Relaxed surfaces of LaY3O6 (Ia-3)

Miller indices refer to the conventional cell with roughly a = 10.8 Å. A slab's termination, or an adsorbate's site, needn't be the most stable one. Unless it was free, the lattice is the bulk crystal's, which may come from another functional.

A (111) slab with H2O added as an adsorbate (2 H, 12 La, 73 O and 36 Y atoms), relaxed in r2SCAN with the first 40 atoms held:
123
Lattice="15.275 0 0 7.6375 13.2285 0 0 0 24.0357" pbc="T T F"
O 5.725 3.245 6.698
O 9.598 3.335 6.697
O 7.583 6.645 6.697
O 7.895 0.04 7.03
O 3.723 6.367 7.03
O 11.289 6.817 7.029
O 11.221 0.059 7.148
O 2.076 3.478 7.148
O 9.609 9.688 7.147
O 15.429 6.803 7.22
O 13.45 9.69 7.22
O 16.94 9.961 7.22
La 7.636 4.409 7.323
Y 6.079 1.271 7.621
La 15.368 4.475 7.61
Y 11.131 4.629 7.621
Y 5.697 7.326 7.621
Y 13.323 7.479 7.585
Y 17.408 7.798 7.585
La 11.464 10.907 7.61
La 18.987 11.072 7.61
Y 15.088 11.176 7.585
Y 9.57 1.383 7.734
Y 4.047 4.246 7.734
Y 9.289 7.597 7.733
Y 13.098 0.922 7.973
Y 1.885 1.421 7.973
O 14.987 2.071 8.049
Y 7.923 10.882 7.973
O 9.573 12.439 8.049
O 21.259 11.944 8.05
O 4.028 1.854 8.447
O 11.652 2.561 8.447
O 13.2 5.225 8.406
O 7.227 8.81 8.447
O 19.421 8.819 8.406
O 13.198 12.41 8.405
O 7.549 2.319 8.795
O 9.489 5.378 8.795
O 5.87 5.529 8.795
O 17.127 7.65 9.75
O 13.335 7.799 9.748
O 15.356 11.01 9.75
O 9.636 0.826 10.032
O 15.624 4.435 9.957
O 3.536 4.469 10.037
O 9.736 7.934 10.035
O 11.303 10.711 9.956
O 18.894 11.312 9.956
O 13.363 0.808 10.153
O 1.658 1.251 10.154
O 7.888 11.161 10.154
Y 14.998 2.339 10.598
Y 13.591 5.59 10.581
Y 18.907 8.982 10.578
Y 21.024 11.818 10.595
Y 13.313 11.892 10.581
Y 9.797 12.296 10.598
La 3.82 2.208 10.769
La 11.455 2.202 10.764
La 7.629 8.802 10.771
La 15.27 8.82 10.769
Y 7.91 2.071 10.936
Y 5.485 5.349 10.945
Y 9.524 5.814 10.944
Y 17.23 5.747 10.95
Y 11.633 8.659 10.952
Y 16.952 12.051 10.954
O 5.978 3.163 11.389
O 9.551 3.586 11.373
O 7.391 6.469 11.384
O 13.273 3.58 11.502
O 20.803 9.705 11.508
O 11.733 13.171 11.506
O 11.663 6.333 11.578
O 19.244 6.939 11.582
O 14.922 13.202 11.578
O 15.189 6.628 11.786
O 17.211 9.844 11.788
O 13.415 9.99 11.787
O 15.361 2.091 12.742
O 9.394 12.106 12.743
O 21.057 12.26 12.741
O 11.26 1.848 13.087
O 3.606 2.565 13.09
O 17.348 5.232 13.132
O 8.014 8.826 13.098
O 11.114 8.82 13.127
O 17.342 12.417 13.13
O 9.315 5.684 13.414
O 7.918 2.344 13.487
O 5.699 5.221 13.475
Y 5.748 3.002 13.569
Y 9.813 3.484 13.556
Y 7.392 6.739 13.614
Y 3.585 0.163 13.802
Y 13.337 3.03 13.801
Y 5.975 10.061 13.789
Y 16.83 3.141 13.916
Y 15.453 6.465 13.949
La 11.555 6.565 13.922
La 19.072 6.729 13.912
Y 13.133 9.842 13.949
Y 9.564 10.307 13.914
Y 19.412 13.015 13.914
La 15.174 13.17 13.924
Y 17.218 10.165 13.95
La 15.273 0.005 14.213
O 13.604 7.682 14.312
O 17.096 7.949 14.312
O 15.111 10.839 14.316
O 5.554 0.938 14.383
O 11.686 4.35 14.39
O 15.013 4.373 14.505
O 5.634 7.987 14.492
O 19.252 10.831 14.506
O 11.538 11.269 14.509
O 13.311 1.077 14.838
O 1.909 1.166 14.839
O 7.677 10.993 14.847
H 6.564 7.602 15.721
O 7.357 7.058 16.072
H 7.75 7.545 16.798

A (111) slab with H2O added as an adsorbate (2 H, 12 La, 73 O and 36 Y atoms), relaxed in r2SCAN with the first 40 atoms held:
123
Lattice="15.275 0 0 7.6375 13.2285 0 0 0 24.0357" pbc="T T F"
O 5.725 3.245 6.698
O 9.598 3.335 6.697
O 7.583 6.645 6.697
O 7.895 0.04 7.03
O 3.723 6.367 7.03
O 11.289 6.817 7.029
O 11.221 0.059 7.148
O 2.076 3.478 7.148
O 9.609 9.688 7.147
O 15.429 6.803 7.22
O 13.45 9.69 7.22
O 16.94 9.961 7.22
La 7.636 4.409 7.323
Y 6.079 1.271 7.621
La 15.368 4.475 7.61
Y 11.131 4.629 7.621
Y 5.697 7.326 7.621
Y 13.323 7.479 7.585
Y 17.408 7.798 7.585
La 11.464 10.907 7.61
La 18.987 11.072 7.61
Y 15.088 11.176 7.585
Y 9.57 1.383 7.734
Y 4.047 4.246 7.734
Y 9.289 7.597 7.733
Y 13.098 0.922 7.973
Y 1.885 1.421 7.973
O 14.987 2.071 8.049
Y 7.923 10.882 7.973
O 9.573 12.439 8.049
O 21.259 11.944 8.05
O 4.028 1.854 8.447
O 11.652 2.561 8.447
O 13.2 5.225 8.406
O 7.227 8.81 8.447
O 19.421 8.819 8.406
O 13.198 12.41 8.405
O 7.549 2.319 8.795
O 9.489 5.378 8.795
O 5.87 5.529 8.795
O 17.137 7.636 9.747
O 13.352 7.789 9.739
O 15.357 11.012 9.745
O 18.885 11.314 9.945
O 9.639 0.823 10.031
O 15.632 4.429 9.955
O 9.729 7.936 10.02
O 11.301 10.718 9.956
O 3.554 4.458 10.051
O 7.874 11.178 10.149
O 13.366 0.808 10.153
O 1.662 1.233 10.171
Y 15.005 2.347 10.583
Y 13.57 5.599 10.601
Y 18.894 8.965 10.569
Y 21.014 11.82 10.564
Y 13.312 11.885 10.58
La 7.634 8.814 10.749
Y 9.788 12.264 10.659
La 3.83 2.201 10.782
La 11.456 2.208 10.76
La 15.275 8.813 10.753
Y 7.911 2.068 10.933
Y 11.64 8.643 10.917
Y 16.95 12.049 10.949
Y 5.518 5.365 10.958
Y 17.241 5.737 10.956
Y 9.525 5.813 10.96
O 9.552 3.567 11.35
O 5.989 3.182 11.403
O 7.389 6.532 11.449
O 13.285 3.574 11.513
O 20.769 9.715 11.482
O 11.644 6.343 11.58
O 19.257 6.925 11.587
O 11.715 13.144 11.552
O 14.916 13.2 11.576
O 15.194 6.627 11.783
O 17.212 9.841 11.782
O 13.444 9.989 11.767
O 15.387 2.087 12.735
O 21.078 12.242 12.735
O 9.362 11.995 12.828
O 11.143 8.859 13.035
O 7.926 9.012 13.044
O 11.282 1.855 13.09
O 3.621 2.576 13.102
O 17.357 5.226 13.131
O 17.356 12.422 13.122
O 9.295 5.638 13.328
O 7.929 2.323 13.488
Y 9.812 3.49 13.539
Y 5.767 3.011 13.584
O 5.782 5.228 13.584
Y 7.477 6.886 13.688
Y 5.895 10.026 13.694
Y 3.599 0.104 13.83
Y 13.322 3.071 13.807
Y 16.851 3.155 13.916
Y 15.441 6.472 13.948
La 19.116 6.698 13.927
Y 13.168 9.82 13.931
Y 17.219 10.148 13.944
Y 19.421 13.027 13.899
La 15.179 13.167 13.919
La 11.412 6.636 14.027
Y 9.652 10.091 14.031
La 15.301 0.058 14.083
O 13.579 7.672 14.311
O 17.109 7.94 14.312
O 15.13 10.827 14.311
O 5.555 0.923 14.395
O 11.665 4.376 14.404
O 5.653 7.996 14.388
O 15.028 4.368 14.507
O 19.254 10.839 14.503
O 11.564 11.216 14.552
O 1.9 1.145 14.821
O 13.355 1.071 14.806
O 7.613 10.946 15.118
O 9.416 7.946 15.207
H 7.429 10.832 16.054
H 9.285 7.91 16.157

A (111) slab with NH3 added as an adsorbate (3 H, 12 La, 1 N, 72 O and 36 Y atoms), relaxed in r2SCAN with the first 40 atoms held:
124
Lattice="15.275 0 0 7.6375 13.2285 0 0 0 24.0357" pbc="T T F"
O 5.725 3.245 6.698
O 9.598 3.335 6.697
O 7.583 6.645 6.697
O 7.895 0.04 7.03
O 3.723 6.367 7.03
O 11.289 6.817 7.029
O 11.221 0.059 7.148
O 2.076 3.478 7.148
O 9.609 9.688 7.147
O 15.429 6.803 7.22
O 13.45 9.69 7.22
O 16.94 9.961 7.22
La 7.636 4.409 7.323
Y 6.079 1.271 7.621
La 15.368 4.475 7.61
Y 11.131 4.629 7.621
Y 5.697 7.326 7.621
Y 13.323 7.479 7.585
Y 17.408 7.798 7.585
La 11.464 10.907 7.61
La 18.987 11.072 7.61
Y 15.088 11.176 7.585
Y 9.57 1.383 7.734
Y 4.047 4.246 7.734
Y 9.289 7.597 7.733
Y 13.098 0.922 7.973
Y 1.885 1.421 7.973
O 14.987 2.071 8.049
Y 7.923 10.882 7.973
O 9.573 12.439 8.049
O 21.259 11.944 8.05
O 4.028 1.854 8.447
O 11.652 2.561 8.447
O 13.2 5.225 8.406
O 7.227 8.81 8.447
O 19.421 8.819 8.406
O 13.198 12.41 8.405
O 7.549 2.319 8.795
O 9.489 5.378 8.795
O 5.87 5.529 8.795
O 17.131 7.645 9.748
O 13.336 7.794 9.748
O 15.36 11.012 9.747
O 9.637 0.83 10.034
O 15.623 4.436 9.957
O 3.535 4.467 10.034
O 9.737 7.931 10.03
O 11.303 10.709 9.958
O 18.893 11.311 9.955
O 13.36 0.811 10.153
O 1.657 1.246 10.156
O 7.887 11.167 10.154
Y 14.999 2.34 10.597
Y 13.59 5.589 10.584
Y 18.911 8.976 10.579
Y 21.02 11.818 10.593
Y 13.317 11.891 10.58
Y 9.797 12.291 10.622
La 3.816 2.203 10.768
La 11.455 2.206 10.768
La 7.641 8.824 10.769
La 15.277 8.818 10.76
Y 7.912 2.071 10.937
Y 5.473 5.341 10.937
Y 9.525 5.82 10.936
Y 11.639 8.661 10.946
Y 17.23 5.745 10.956
Y 16.955 12.05 10.954
O 5.978 3.16 11.382
O 9.549 3.6 11.383
O 7.383 6.475 11.384
O 13.274 3.58 11.503
O 20.808 9.704 11.498
O 11.738 13.17 11.504
O 11.651 6.325 11.583
O 19.244 6.931 11.581
O 14.924 13.203 11.578
O 15.189 6.628 11.787
O 17.214 9.84 11.785
O 13.429 9.988 11.779
O 15.365 2.094 12.739
O 21.052 12.258 12.735
O 9.408 12.098 12.765
O 11.258 1.851 13.09
O 3.605 2.557 13.088
O 17.349 5.228 13.133
O 8.037 8.833 13.094
O 11.138 8.822 13.11
O 17.346 12.414 13.128
O 7.923 2.34 13.487
O 5.697 5.202 13.489
O 9.284 5.697 13.493
Y 5.748 2.989 13.562
Y 9.812 3.491 13.563
Y 7.347 6.761 13.564
Y 3.586 0.152 13.801
Y 13.34 3.03 13.803
Y 5.97 10.045 13.795
Y 16.833 3.136 13.918
La 11.551 6.579 13.934
La 19.082 6.733 13.924
Y 13.151 9.838 13.943
Y 17.223 10.159 13.949
Y 19.416 13.013 13.914
La 15.175 13.165 13.923
Y 15.458 6.46 13.952
Y 9.603 10.253 13.959
La 7.642 13.223 14.193
O 13.606 7.674 14.325
O 17.096 7.947 14.321
O 15.124 10.836 14.323
O 5.558 0.937 14.392
O 11.689 4.357 14.391
O 5.665 7.954 14.407
O 15.018 4.367 14.512
O 19.254 10.824 14.509
O 11.583 11.276 14.503
O 13.315 1.075 14.833
O 1.909 1.159 14.844
O 7.645 10.998 14.876
H 8.591 10.013 16.328
N 9.436 9.428 16.404
H 9.173 8.574 16.88
H 10.104 9.906 16.996

A (111) slab with NH3 added as an adsorbate (3 H, 12 La, 1 N, 72 O and 36 Y atoms), relaxed in r2SCAN with the first 40 atoms held:
124
Lattice="15.275 0 0 7.6375 13.2285 0 0 0 24.0357" pbc="T T F"
O 5.725 3.245 6.698
O 9.598 3.335 6.697
O 7.583 6.645 6.697
O 7.895 0.04 7.03
O 3.723 6.367 7.03
O 11.289 6.817 7.029
O 11.221 0.059 7.148
O 2.076 3.478 7.148
O 9.609 9.688 7.147
O 15.429 6.803 7.22
O 13.45 9.69 7.22
O 16.94 9.961 7.22
La 7.636 4.409 7.323
Y 6.079 1.271 7.621
La 15.368 4.475 7.61
Y 11.131 4.629 7.621
Y 5.697 7.326 7.621
Y 13.323 7.479 7.585
Y 17.408 7.798 7.585
La 11.464 10.907 7.61
La 18.987 11.072 7.61
Y 15.088 11.176 7.585
Y 9.57 1.383 7.734
Y 4.047 4.246 7.734
Y 9.289 7.597 7.733
Y 13.098 0.922 7.973
Y 1.885 1.421 7.973
O 14.987 2.071 8.049
Y 7.923 10.882 7.973
O 9.573 12.439 8.049
O 21.259 11.944 8.05
O 4.028 1.854 8.447
O 11.652 2.561 8.447
O 13.2 5.225 8.406
O 7.227 8.81 8.447
O 19.421 8.819 8.406
O 13.198 12.41 8.405
O 7.549 2.319 8.795
O 9.489 5.378 8.795
O 5.87 5.529 8.795
O 17.125 7.649 9.747
O 13.333 7.795 9.75
O 15.357 11.009 9.749
O 9.633 0.831 10.034
O 15.619 4.434 9.957
O 3.534 4.463 10.036
O 9.739 7.932 10.031
O 11.302 10.706 9.955
O 18.894 11.314 9.956
O 13.356 0.811 10.154
O 1.66 1.252 10.154
O 7.888 11.168 10.152
Y 14.997 2.336 10.596
Y 13.593 5.585 10.581
Y 18.91 8.975 10.58
Y 21.021 11.819 10.6
Y 13.315 11.885 10.578
Y 9.798 12.299 10.594
La 3.838 2.205 10.772
La 11.447 2.206 10.769
La 7.636 8.819 10.763
La 15.273 8.816 10.767
Y 7.893 2.079 10.94
Y 5.477 5.335 10.95
Y 9.524 5.816 10.934
Y 16.955 12.05 10.949
Y 17.233 5.745 10.951
Y 11.634 8.658 10.953
O 5.974 3.158 11.394
O 9.536 3.595 11.392
O 7.394 6.478 11.369
O 13.272 3.577 11.506
O 20.808 9.705 11.504
O 11.735 13.161 11.502
O 11.652 6.321 11.579
O 19.232 6.934 11.576
O 14.92 13.204 11.575
O 15.188 6.625 11.787
O 17.211 9.84 11.784
O 13.417 9.986 11.788
O 15.357 2.076 12.741
O 9.397 12.108 12.742
O 21.06 12.257 12.744
O 11.251 1.844 13.091
O 3.605 2.531 13.095
O 17.349 5.218 13.127
O 8.038 8.83 13.086
O 11.123 8.812 13.129
O 17.346 12.408 13.125
O 5.694 5.227 13.405
O 7.902 2.345 13.535
O 9.285 5.692 13.494
Y 5.721 3.013 13.637
Y 9.8 3.483 13.57
Y 7.347 6.755 13.551
Y 3.574 0.146 13.785
Y 13.333 3.022 13.803
Y 5.981 10.035 13.804
Y 16.828 3.131 13.901
Y 15.458 6.457 13.949
La 11.559 6.559 13.923
La 19.087 6.722 13.918
Y 17.222 10.152 13.948
Y 9.569 10.304 13.912
Y 19.413 13.004 13.913
La 15.179 13.158 13.91
Y 13.137 9.834 13.952
La 22.909 13.226 14.22
O 13.606 7.673 14.319
O 17.096 7.941 14.316
O 15.117 10.831 14.32
O 5.542 0.883 14.422
O 11.682 4.342 14.395
O 5.666 7.944 14.399
O 15.014 4.361 14.506
O 19.256 10.817 14.508
O 11.538 11.258 14.511
O 13.307 1.069 14.843
O 7.686 10.99 14.843
O 1.916 1.167 14.858
H 5.19 2.044 16.049
N 5.099 3.057 16.198
H 4.155 3.2 16.538
H 5.718 3.326 16.953

A (111) slab with NH3 added as an adsorbate (3 H, 12 La, 1 N, 72 O and 36 Y atoms), relaxed in r2SCAN with the first 40 atoms held:
124
Lattice="15.275 0 0 7.6375 13.2285 0 0 0 24.0357" pbc="T T F"
O 5.725 3.245 6.698
O 9.598 3.335 6.697
O 7.583 6.645 6.697
O 7.895 0.04 7.03
O 3.723 6.367 7.03
O 11.289 6.817 7.029
O 11.221 0.059 7.148
O 2.076 3.478 7.148
O 9.609 9.688 7.147
O 15.429 6.803 7.22
O 13.45 9.69 7.22
O 16.94 9.961 7.22
La 7.636 4.409 7.323
Y 6.079 1.271 7.621
La 15.368 4.475 7.61
Y 11.131 4.629 7.621
Y 5.697 7.326 7.621
Y 13.323 7.479 7.585
Y 17.408 7.798 7.585
La 11.464 10.907 7.61
La 18.987 11.072 7.61
Y 15.088 11.176 7.585
Y 9.57 1.383 7.734
Y 4.047 4.246 7.734
Y 9.289 7.597 7.733
Y 13.098 0.922 7.973
Y 1.885 1.421 7.973
O 14.987 2.071 8.049
Y 7.923 10.882 7.973
O 9.573 12.439 8.049
O 21.259 11.944 8.05
O 4.028 1.854 8.447
O 11.652 2.561 8.447
O 13.2 5.225 8.406
O 7.227 8.81 8.447
O 19.421 8.819 8.406
O 13.198 12.41 8.405
O 7.549 2.319 8.795
O 9.489 5.378 8.795
O 5.87 5.529 8.795
O 17.14 7.638 9.744
O 13.362 7.788 9.735
O 15.367 11.021 9.742
O 9.642 0.831 10.035
O 15.627 4.426 9.954
O 3.54 4.459 10.039
O 9.729 7.94 10.016
O 11.303 10.719 9.954
O 18.895 11.311 9.951
O 13.359 0.807 10.157
O 1.656 1.232 10.167
O 7.878 11.176 10.153
Y 15.001 2.345 10.586
Y 13.562 5.6 10.6
Y 18.905 8.962 10.571
Y 21.018 11.82 10.572
Y 13.319 11.893 10.578
La 15.283 8.817 10.746
Y 9.793 12.269 10.661
La 3.816 2.196 10.775
La 11.454 2.218 10.766
La 7.667 8.835 10.771
Y 7.914 2.076 10.936
Y 5.478 5.347 10.937
Y 17.223 5.737 10.948
Y 11.651 8.646 10.906
Y 16.956 12.053 10.949
Y 9.536 5.824 10.951
O 5.977 3.164 11.387
O 9.551 3.593 11.37
O 7.368 6.513 11.399
O 13.283 3.574 11.513
O 20.796 9.699 11.494
O 11.722 13.154 11.537
O 11.633 6.341 11.562
O 19.238 6.923 11.586
O 14.925 13.207 11.579
O 15.189 6.628 11.777
O 17.222 9.841 11.78
O 13.463 9.995 11.753
O 15.382 2.086 12.735
O 21.085 12.229 12.741
O 9.366 12.032 12.822
O 11.171 8.875 13.005
O 11.269 1.86 13.096
O 3.608 2.565 13.096
O 17.339 5.22 13.122
O 7.973 8.91 13.119
O 17.364 12.419 13.123
O 9.257 5.688 13.417
O 7.927 2.341 13.487
O 5.713 5.207 13.511
Y 5.753 2.991 13.567
Y 9.814 3.513 13.555
Y 7.35 6.782 13.578
Y 5.906 10.005 13.718
Y 3.596 0.12 13.816
Y 13.315 3.073 13.81
Y 16.84 3.151 13.919
Y 15.424 6.468 13.942
La 19.059 6.699 13.924
Y 13.185 9.833 13.916
Y 17.224 10.155 13.939
Y 19.428 13.023 13.899
La 15.188 13.174 13.922
La 0.029 0.053 14.093
La 11.434 6.674 14.067
Y 9.707 10.102 14.051
O 13.591 7.683 14.307
O 17.085 7.943 14.305
O 15.144 10.841 14.309
O 5.56 0.928 14.387
O 11.668 4.39 14.394
O 5.617 7.967 14.38
O 15.021 4.367 14.51
O 19.265 10.827 14.5
O 11.611 11.252 14.508
O 13.35 1.072 14.803
O 1.897 1.152 14.83
O 7.609 10.946 15.1
N 10.028 8.326 15.681
H 7.503 10.786 16.041
H 9.216 8.012 16.21
H 10.682 8.582 16.422

A (111) slab (12 La, 72 O and 36 Y atoms), relaxed in r2SCAN with the first 40 atoms held:
120
Lattice="15.275 0 0 7.6375 13.2285 0 0 0 24.0357" pbc="T T F"
O 5.725 3.245 6.698
O 9.598 3.335 6.697
O 7.583 6.645 6.697
O 7.895 0.04 7.03
O 3.723 6.367 7.03
O 11.289 6.817 7.029
O 11.221 0.059 7.148
O 2.076 3.478 7.148
O 9.609 9.688 7.147
O 15.429 6.803 7.22
O 13.45 9.69 7.22
O 16.94 9.961 7.22
La 7.636 4.409 7.323
Y 6.079 1.271 7.621
La 15.368 4.475 7.61
Y 11.131 4.629 7.621
Y 5.697 7.326 7.621
Y 13.323 7.479 7.585
Y 17.408 7.798 7.585
La 11.464 10.907 7.61
La 18.987 11.072 7.61
Y 15.088 11.176 7.585
Y 9.57 1.383 7.734
Y 4.047 4.246 7.734
Y 9.289 7.597 7.733
Y 13.098 0.922 7.973
Y 1.885 1.421 7.973
O 14.987 2.071 8.049
Y 7.923 10.882 7.973
O 9.573 12.439 8.049
O 21.259 11.944 8.05
O 4.028 1.854 8.447
O 11.652 2.561 8.447
O 13.2 5.225 8.406
O 7.227 8.81 8.447
O 19.421 8.819 8.406
O 13.198 12.41 8.405
O 7.549 2.319 8.795
O 9.489 5.378 8.795
O 5.87 5.529 8.795
O 17.129 7.649 9.749
O 13.333 7.795 9.75
O 15.359 11.009 9.749
O 9.636 0.828 10.033
O 15.622 4.435 9.956
O 3.535 4.466 10.033
O 9.736 7.931 10.032
O 11.303 10.707 9.956
O 18.895 11.311 9.956
O 13.36 0.811 10.153
O 1.657 1.25 10.152
O 7.889 11.166 10.152
Y 14.997 2.339 10.598
Y 13.591 5.588 10.581
Y 18.911 8.976 10.581
Y 21.022 11.819 10.598
Y 13.317 11.89 10.581
Y 9.8 12.296 10.599
La 3.816 2.204 10.768
La 11.454 2.203 10.768
La 7.636 8.818 10.768
La 15.273 8.818 10.769
Y 7.911 2.068 10.937
Y 5.471 5.34 10.937
Y 9.524 5.818 10.937
Y 17.229 5.746 10.954
Y 11.635 8.66 10.953
Y 16.955 12.048 10.954
O 5.976 3.158 11.383
O 9.548 3.597 11.383
O 7.382 6.47 11.383
O 13.273 3.579 11.502
O 20.811 9.704 11.502
O 11.737 13.168 11.503
O 11.653 6.323 11.579
O 19.243 6.929 11.579
O 14.924 13.201 11.579
O 15.188 6.627 11.786
O 17.214 9.84 11.786
O 13.418 9.988 11.786
O 15.36 2.088 12.741
O 9.401 12.104 12.739
O 21.055 12.258 12.74
O 11.257 1.847 13.09
O 3.606 2.553 13.089
O 17.348 5.226 13.129
O 8.043 8.825 13.089
O 11.125 8.819 13.127
O 17.346 12.411 13.129
O 7.921 2.337 13.486
O 5.698 5.197 13.486
O 9.286 5.691 13.484
Y 5.748 2.986 13.563
Y 9.81 3.486 13.562
Y 7.347 6.754 13.563
Y 3.586 0.162 13.803
Y 13.339 3.025 13.802
Y 5.98 10.039 13.801
Y 16.83 3.137 13.916
La 11.559 6.564 13.925
La 19.082 6.729 13.926
Y 9.573 10.309 13.914
Y 19.414 13.008 13.916
La 15.178 13.162 13.926
Y 15.458 6.459 13.95
Y 13.138 9.839 13.951
Y 17.223 10.157 13.951
La 15.273 -0.001 14.213
O 13.606 7.675 14.313
O 17.096 7.945 14.315
O 15.116 10.833 14.315
O 5.557 0.929 14.387
O 11.688 4.351 14.385
O 5.662 7.948 14.388
O 15.013 4.367 14.507
O 19.256 10.819 14.507
O 11.547 11.268 14.506
O 13.31 1.073 14.838
O 1.909 1.162 14.839
O 7.685 10.993 14.836

A (111) slab (16 La, 96 O and 48 Y atoms), relaxed in r2SCAN+rVV10:
160
Lattice="15.2363 0 0 7.6182 13.1951 0 0 0 27.1256" pbc="T T F"
O 5.696 3.205 7.923
O 9.613 3.33 7.923
O 7.546 6.66 7.923
O 7.9 0.035 8.281
O 3.698 6.336 8.281
O 11.256 6.824 8.281
O 11.229 0.078 8.407
O 2.071 3.431 8.407
O 15.394 6.774 8.412
O 9.554 9.686 8.407
O 13.406 9.672 8.412
O 16.909 9.944 8.412
La 7.618 4.398 8.502
La 15.335 4.462 8.831
Y 13.298 7.47 8.796
Y 17.354 7.781 8.796
La 11.433 10.879 8.831
La 18.941 11.049 8.831
Y 15.057 11.138 8.796
Y 6.077 1.263 8.875
Y 11.104 4.631 8.875
Y 5.674 7.301 8.875
Y 9.56 1.394 8.986
Y 4.045 4.219 8.986
Y 9.25 7.582 8.986
Y 13.066 0.935 9.293
Y 1.895 1.412 9.293
Y 7.894 10.848 9.293
O 14.959 2.071 9.386
O 21.199 11.92 9.386
O 9.55 12.399 9.386
O 13.183 5.228 9.624
O 19.354 8.803 9.624
O 13.172 12.36 9.624
O 4.036 1.831 9.753
O 11.633 2.58 9.753
O 7.186 8.784 9.753
O 7.57 2.342 9.982
O 9.424 5.385 9.982
O 5.861 5.469 9.982
O 17.042 7.634 10.956
O 13.327 7.814 10.956
O 15.34 10.942 10.956
O 15.571 4.45 11.181
O 11.305 10.681 11.181
O 18.834 11.26 11.181
O 9.649 0.816 11.268
O 3.5 4.431 11.268
O 9.705 7.948 11.268
O 13.343 0.816 11.485
O 1.653 1.232 11.485
O 7.859 11.147 11.485
Y 13.554 5.614 11.794
Y 18.833 8.931 11.794
Y 13.322 11.845 11.794
Y 14.978 2.377 11.854
Y 20.925 11.782 11.854
Y 9.806 12.231 11.854
La 15.236 8.797 12.039
La 3.839 2.231 12.062
La 11.385 2.209 12.062
Y 17.177 5.733 12.15
Y 11.613 8.648 12.15
La 7.631 8.755 12.062
Y 16.919 12.009 12.15
Y 7.865 2.114 12.152
Y 5.517 5.326 12.152
Y 9.473 5.754 12.152
O 5.935 3.161 12.584
O 9.531 3.559 12.584
O 7.388 6.474 12.584
O 11.615 6.332 12.678
O 19.182 6.893 12.678
O 14.912 13.165 12.678
O 13.243 3.614 12.779
O 20.721 9.662 12.779
O 11.745 13.114 12.779
O 15.126 6.63 13.08
O 17.168 9.785 13.08
O 13.415 9.976 13.08
O 15.347 2.167 14.046
O 9.44 12.016 14.046
O 20.923 12.207 14.046
O 17.23 5.182 14.346
O 11.11 8.878 14.346
O 17.37 12.33 14.346
O 11.291 1.904 14.448
O 3.621 2.465 14.448
O 7.942 8.826 14.448
O 7.848 2.323 14.542
O 5.706 5.237 14.542
O 9.301 5.635 14.542
Y 3.623 0.149 14.976
Y 5.764 3.042 14.974
Y 13.296 3.063 14.976
Y 9.72 3.47 14.974
Y 7.371 6.682 14.974
Y 5.935 9.983 14.976
La 0 0 15.087
La 7.605 0.042 15.064
La 3.852 6.588 15.064
La 11.398 6.565 15.064
Y 16.919 3.182 15.332
Y 15.495 6.42 15.271
Y 13.048 9.761 15.271
Y 9.533 10.147 15.332
Y 17.166 10.209 15.271
Y 19.257 13.061 15.332
O 13.583 7.565 15.64
O 17.13 7.981 15.64
O 14.996 10.845 15.64
O 5.531 0.848 15.858
O 14.902 4.347 15.944
O 11.736 4.366 15.858
O 5.587 7.981 15.858
O 19.257 10.732 15.944
O 11.55 11.311 15.944
O 1.91 0.983 16.169
O 13.43 1.162 16.169
O 7.515 11.05 16.169
O 9.375 3.328 17.144
O 5.813 3.412 17.144
O 7.667 6.455 17.144
O 8.051 0.012 17.372
O 3.604 6.217 17.372
O 11.2 6.966 17.372
O 17.29 3.569 17.502
O 9.682 9.632 17.502
O 18.737 13.189 17.502
O 15.513 6.726 17.739
O 13.304 9.592 17.739
O 16.891 10.072 17.739
Y 13.342 7.384 17.832
Y 17.407 7.862 17.832
Y 14.961 11.144 17.832
Y 5.987 1.215 18.139
Y 11.191 4.577 18.139
Y 5.677 7.403 18.139
Y 13.118 1.015 18.33
Y 1.938 1.326 18.33
Y 9.563 1.496 18.25
Y 4.133 4.166 18.25
La 15.138 4.335 18.295
Y 9.159 7.533 18.25
Y 7.798 10.853 18.33
La 19.15 10.943 18.295
La 11.421 11.113 18.295
La 7.618 4.398 18.623
O 15.079 2.022 18.714
O 13.165 5.366 18.718
O 19.243 8.718 18.718
O 21.182 12.048 18.714
O 9.448 12.32 18.714
O 13.301 12.306 18.718
O 3.98 1.973 18.845
O 11.538 2.46 18.845
O 7.336 8.762 18.845
O 7.69 2.137 19.203
O 5.624 5.466 19.203
O 9.54 5.592 19.203
